Relaxed surfaces of Rh4SnSb12 (Im-3)

Miller indices refer to the conventional cell with roughly a = 9.4 Å. A slab's termination, or an adsorbate's site, needn't be the most stable one. Unless it was free, the lattice is the bulk crystal's, which may come from another functional.

A (100) slab (12 Rh, 36 Sb and 3 Sn atoms), relaxed in r2SCAN with the first 17 atoms held:
51
Lattice="9.3651 0 0 0 9.3651 0 0 0 26.949" pbc="T T F"
Sb 0 1.439 11.941
Sb 1.528 4.683 11.853
Sb 7.838 4.683 11.853
Sb 0 7.927 11.941
Rh 2.341 2.341 12.755
Rh 7.024 2.341 12.755
Rh 2.341 7.024 12.755
Rh 7.024 7.024 12.755
Sb 4.683 3.244 13.569
Sb 4.683 6.121 13.569
Sb 3.155 0 13.658
Sb 6.21 0 13.658
Sn 0 0 15.097
Sb 1.439 3.155 15.097
Sb 7.927 3.155 15.097
Sb 1.439 6.21 15.097
Sb 7.927 6.21 15.097
Sb 4.682 3.201 6.898
Sb 3.237 0.085 7.355
Sb 6.125 0.085 7.36
Sb 4.684 6.146 7.386
Rh 2.393 7.13 8.21
Rh 6.975 7.13 8.209
Rh 2.478 2.404 8.276
Rh 6.887 2.404 8.276
Sb 0 1.555 8.92
Sb 1.476 4.76 8.898
Sb 7.894 4.76 8.895
Sb 0.001 8.006 8.919
Sn 4.689 4.088 9.601
Sb 3.227 1.416 10.492
Sb 6.141 1.41 10.494
Sb 3.241 7.847 10.46
Sb 6.127 7.847 10.46
Sb 3.217 0.014 16.604
Sb 4.695 3.25 16.58
Sb 4.667 6.136 16.582
Sb 6.134 9.355 16.626
Rh 7 2.34 17.413
Rh 2.376 2.375 17.447
Rh 2.331 7.041 17.401
Rh 6.991 6.995 17.402
Sb 9.362 1.406 17.947
Sb 9.337 7.997 17.925
Sb 1.223 4.737 18.277
Sb 7.685 4.675 18.49
Sn 3.51 4.091 19.735
Sb 3.239 1.27 19.797
Sb 6.127 1.367 19.779
Sb 3.2 7.654 19.824
Sb 6.092 7.816 19.787

A (110) slab (8 Rh, 24 Sb and 2 Sn atoms), relaxed in r2SCAN with the first 12 atoms held:
34
Lattice="8.1104 0 0 -2.7035 7.6466 0 0 0 26.567" pbc="T T F"
Sb 1.712 4.524 11.632
Rh 1.352 1.912 11.695
Rh 4.055 5.735 11.695
Sb -1.712 6.946 11.758
Sb 5.458 0.113 12.775
Sb 7.119 2.463 12.775
Sb -0.051 5.771 13.792
Sb 2.652 1.989 13.989
Sb 4.416 4.483 13.989
Sn 0 0 15.006
Rh 4.055 0 15.006
Rh -1.352 3.823 15.006
Sb 5.895 1.566 7.086
Sb 1.76 0.566 7.284
Sb 5.46 5.798 7.284
Sn 3.727 3.1 7.949
Rh 4.06 0.11 8.491
Rh 6.656 3.782 8.491
Sb 0.088 1.764 9.336
Sb 3.773 6.975 9.336
Sb 0.005 5.732 9.538
Sb 3.674 1.36 10.656
Sb 5.35 3.729 10.656
Sb 0.995 3.251 16.032
Sb 2.674 5.625 16.032
Sb 5.416 1.905 16.299
Sb -1.611 5.095 17.328
Sb 0.066 7.467 17.328
Sb 7.394 0.507 17.857
Rh 1.441 1.945 18.118
Rh 4.053 5.64 18.118
Sb 3.731 3.096 18.437
Sb 0.147 3.856 19.305
Sb 1.821 6.223 19.305

A (310) slab (16 Rh, 48 Sb and 4 Sn atoms), relaxed in r2SCAN with the first 23 atoms held:
68
Lattice="9.3651 0 0 -4.6825 14.8075 0 0 0 26.418" pbc="T T F"
Sb 0 14.321 11.098
Sb 1.528 4.326 11.185
Sb 7.838 4.326 11.185
Sb 4.683 9.308 11.33
Rh 2.341 0 12.211
Rh 7.024 0 12.211
Sb 4.683 5.5 13.093
Sb -1.528 10.481 13.237
Sb 1.528 10.481 13.237
Sb 0 0.487 13.325
Sb 3.244 1.964 13.724
Sb 6.121 1.964 13.724
Rh 2.341 4.442 13.692
Rh 7.024 4.442 13.692
Sb -1.439 6.921 13.66
Sb 1.439 6.921 13.66
Sn 4.683 11.846 13.692
Sb 4.683 8.398 14.059
Sb -1.528 13.211 14.147
Sb 1.528 13.211 14.147
Sb 0 3.385 14.291
Rh -2.341 8.884 15.173
Rh 2.341 8.884 15.173
Sb 3.235 7.561 7.305
Sb 6.13 7.561 7.305
Sb 0 2.621 7.381
Sb 3.249 4.063 7.651
Sb 6.116 4.063 7.651
Sn 0 10.155 7.863
Sb -3.237 13.939 7.923
Sb 3.237 13.939 7.923
Rh 2.366 1.612 8.032
Rh 7 1.612 8.032
Sb 4.683 0.179 8.181
Sb -3.073 10.303 8.186
Sb 3.073 10.303 8.186
Sb 0 5.314 8.321
Rh 2.347 5.961 9.256
Rh 7.018 5.961 9.256
Sn 4.683 2.599 9.803
Sb 4.683 6.488 10.316
Sb 0 11.54 10.283
Sb 1.452 1.571 10.354
Sb 7.913 1.571 10.354
Sb -3.23 12.867 10.643
Sb 3.23 12.867 10.643
Sb -1.44 7.921 10.751
Sb 1.44 7.921 10.751
Rh -2.352 10.382 10.761
Rh 2.352 10.382 10.761
Sb 3.222 4.689 16.164
Sb 6.143 4.689 16.164
Sb 4.683 14.519 16.22
Sb 0 9.773 16.285
Sb 3.237 1.031 16.518
Sb 6.128 1.031 16.518
Sb -3.281 10.99 16.457
Sb 3.281 10.99 16.457
Rh -2.294 13.375 16.534
Rh 2.294 13.375 16.534
Sn 0 7.045 16.684
Sb 0 2.54 17.044
Sb 3.192 7.407 17.241
Sb 6.173 7.407 17.241
Sb 0 12.501 17.307
Rh 2.46 2.999 17.886
Rh 6.905 2.999 17.886
Sb 4.683 3.146 19.008

A (301) slab (16 Rh, 48 Sb and 4 Sn atoms), relaxed in r2SCAN with the first 27 atoms held:
68
Lattice="9.3651 0 0 4.6825 14.8075 0 0 0 26.2493" pbc="T T F"
Sb 4.683 2.362 11.041
Sb 4.683 12.213 11.105
Sb 7.927 8.916 11.616
Sb 10.804 8.916 11.616
Sb 3.155 5.468 11.983
Sb 6.21 5.468 11.983
Rh 2.341 2.961 12.099
Rh 7.024 2.961 12.099
Sb 1.528 0.455 12.215
Sb 7.838 0.455 12.215
Sb 7.927 11.814 12.582
Sb 10.804 11.814 12.582
Sb 4.683 8.517 13.093
Sb 9.365 3.561 13.156
Sn 4.683 0 13.58
Rh 2.341 7.404 13.58
Rh 7.024 7.404 13.58
Sb 4.683 11.247 14.003
Sb 9.365 6.29 14.066
Sb 3.244 2.993 14.577
Sb 6.121 2.993 14.577
Sb 6.21 14.353 14.944
Sb 12.52 14.353 14.944
Rh 7.024 11.846 15.06
Rh 11.706 11.846 15.06
Sb 7.838 9.339 15.176
Sb 10.893 9.339 15.176
Sb 9.365 5.32 6.897
Rh 2.262 4.505 7.993
Rh 7.103 4.505 7.993
Sb 4.683 3.538 8.249
Sb 9.365 8.132 8.151
Sn 4.683 12.274 8.193
Sb 1.526 0.064 8.496
Sb 7.839 0.064 8.496
Sb 7.919 11.348 9.01
Sb 10.811 11.348 9.01
Sb 3.239 6.483 9.234
Sb 6.127 6.483 9.234
Rh 7.081 8.916 9.244
Rh 11.649 8.916 9.244
Sb 1.443 2.813 9.663
Sb 7.922 2.813 9.663
Sn 9.365 5.649 9.742
Sb 4.683 9.459 10.216
Sb 9.365 14.385 10.522
Rh 6.996 13.322 10.556
Rh 11.734 13.322 10.556
Sb 3.25 5.863 15.477
Sb 6.115 5.863 15.477
Sb 9.365 2.606 16.009
Sb 9.365 12.376 16.256
Rh 2.332 1.476 16.508
Rh 7.033 1.476 16.508
Sb 4.683 0.362 16.576
Sb 9.365 5.376 16.926
Sn 4.683 9.324 17.522
Sb 6.162 11.988 17.54
Sb 12.568 11.988 17.54
Rh 2.408 5.913 17.838
Rh 6.958 5.913 17.838
Sb 7.876 8.373 17.915
Sb 10.855 8.373 17.915
Sb 3.27 3.455 18.026
Sb 6.095 3.455 18.026
Sb 6.121 14.803 18.518
Sb 12.61 14.803 18.518
Sb 4.683 6.767 18.805
